Relaxed crystal structures

AgInTe2 (R3m), relaxed in r2SCAN:
{"group": "R3m", "cell": {"a": 4.624, "c": 22.29}, "sites": [["Ag", "3a", 0, 0, 0], ["In", "3a", 0, 0, 0.5185], ["Te", "3a", 0, 0, 0.1309], ["Te", "3a", 0, 0, 0.6407]]}

HgCdTeSe (R3m), relaxed in r2SCAN:
{"group": "R3m", "cell": {"a": 4.504, "c": 22.021}, "sites": [["Cd", "3a", 0, 0, 0], ["Hg", "3a", 0, 0, 0.5107], ["Te", "3a", 0, 0, 0.1295], ["Se", "3a", 0, 0, 0.6326]]}

CdInSbTe (R3m), no spin, relaxed in r2SCAN:
{"group": "R3m", "cell": {"a": 4.695, "c": 22.522}, "sites": [["Cd", "3a", 0, 0, 0], ["In", "3a", 0, 0, 0.5234], ["Te", "3a", 0, 0, 0.1359], ["Sb", "3a", 0, 0, 0.6457]]}

AgBiTeSe (R3m), relaxed in PBEsol:
{"group": "R3m", "cell": {"a": 4.245, "c": 19.903}, "sites": [["Ag", "3a", 0, 0, 0], ["Bi", "3a", 0, 0, 0.4882], ["Te", "3a", 0, 0, 0.251], ["Se", "3a", 0, 0, 0.7366]]}

BiCuTe2 (R3m), relaxed in PBEsol:
{"group": "R3m", "cell": {"a": 4.328, "c": 21.649}, "sites": [["Cu", "3a", 0, 0, 0], ["Bi", "3a", 0, 0, 0.8659], ["Te", "3a", 0, 0, 0.6345], ["Te", "3a", 0, 0, 0.1186]]}

AgBiTe2 (R3m), relaxed in r2SCAN:
{"group": "R3m", "cell": {"a": 4.463, "c": 23.293}, "sites": [["Ag", "3a", 0, 0, 0], ["Bi", "3a", 0, 0, 0.858], ["Te", "3a", 0, 0, 0.6116], ["Te", "3a", 0, 0, 0.118]]}

BiCuTeSe (R3m), relaxed in PBEsol:
{"group": "R3m", "cell": {"a": 4.27, "c": 20.492}, "sites": [["Cu", "3a", 0, 0, 0], ["Bi", "3a", 0, 0, 0.8557], ["Te", "3a", 0, 0, 0.6281], ["Se", "3a", 0, 0, 0.116]]}

BiCuTeSe (R3m), relaxed in r2SCAN:
{"group": "R3m", "cell": {"a": 4.323, "c": 20.647}, "sites": [["Cu", "3a", 0, 0, 0], ["Bi", "3a", 0, 0, 0.8552], ["Te", "3a", 0, 0, 0.6265], ["Se", "3a", 0, 0, 0.1164]]}

CuSbTeSe (R3m), relaxed in PBEsol:
{"group": "R3m", "cell": {"a": 4.202, "c": 20.34}, "sites": [["Cu", "3a", 0, 0, 0], ["Sb", "3a", 0, 0, 0.8546], ["Te", "3a", 0, 0, 0.624], ["Se", "3a", 0, 0, 0.1164]]}

BiAuTe2 (R3m), relaxed in PBEsol:
{"group": "R3m", "cell": {"a": 4.481, "c": 22.27}, "sites": [["Au", "3a", 0, 0, 0], ["Bi", "3a", 0, 0, 0.8624], ["Te", "3a", 0, 0, 0.6243], ["Te", "3a", 0, 0, 0.1211]]}

BiCuTe2 (R3m), relaxed in r2SCAN:
{"group": "R3m", "cell": {"a": 4.385, "c": 21.858}, "sites": [["Cu", "3a", 0, 0, 0], ["Bi", "3a", 0, 0, 0.8656], ["Te", "3a", 0, 0, 0.6336], ["Te", "3a", 0, 0, 0.1192]]}
